Na2CdZrO4 (I-4)

Na2CdZrO4 was derived from K2CdTiO4 (I-4; itself a constructed crystal) by replacing Ti by Zr, then replacing K by Na.

r2SCAN: meta-GGA DFT (our DFT code), gave the structure
HSE06: hybrid DFT (our DFT code), relaxed for itself
PBEsol: plane-wave DFT (our DFT code), relaxed for itself

Computing times, on virtual CPUs of a shared AMD EPYC server
Method | k-points | One run
r2SCAN (our DFT code) | 6×6×6 | 45 s on 1 CPU
PBEsol (our DFT code) | 6×6×6 | 20 s on 1 CPU
LAK (VASP) | 6×6×6 | not given
HSE06 (our DFT code) | 6×6×6 | 53 s on 4 CPUs
DD-r2SCANH (VASP) | 3×3×3 | not given
One run is the wall time to compute the 8-atom cell from scratch, at fixed geometry with those k-points, plus any analysis of its bands, orbitals and charges, which differs between methods. One run of DD-r2SCANH (VASP) leaves out the run for its permittivity.

The cell's proportions changed by 28% as it relaxed.

The crystal is tetragonal (I-4). Its primitive cell in JSON:
{"lattice_angstrom": [[-2.5815, 2.5815, 4.8366], [2.5815, -2.5815, 4.8366], [2.5815, 2.5815, -4.8366]], "species": ["O", "O", "O", "O", "Na", "Na", "Zr", "Cd"], "fractional": [[0.4212, 0.9022, 0.0566], [0.0978, 0.1544, 0.519], [0.8456, 0.3647, 0.9434], [0.6353, 0.5788, 0.481], [0.0, 0.0, 0.0], [0.25, 0.75, 0.5], [0.75, 0.25, 0.5], [0.5, 0.5, 0.0]]}

Property | Method and value
Band gap (eV) | r2SCAN gives 3.08, HSE06 gives 4.11, PBEsol gives 2.58
Formation energy (eV/atom) | r2SCAN gives −2.259, HSE06 gives −2.135, PBEsol gives −2.083
Volume per atom (Å³) | r2SCAN gives 16.12, HSE06 gives 16.24, PBEsol gives 16.05
Mean static permittivity | PBEsol gives 6.7
Bulk modulus (GPa) | PBEsol gives 60

In r2SCAN the gap is indirect; the valence edge is mainly O p; the conduction edge is mainly Na s and O s. The hybrid DD-r2SCANH in the program VASP disagrees on the band gap, giving 5.72 eV.

At 0 K, r2SCAN finds no imaginary vibration at the zone centre.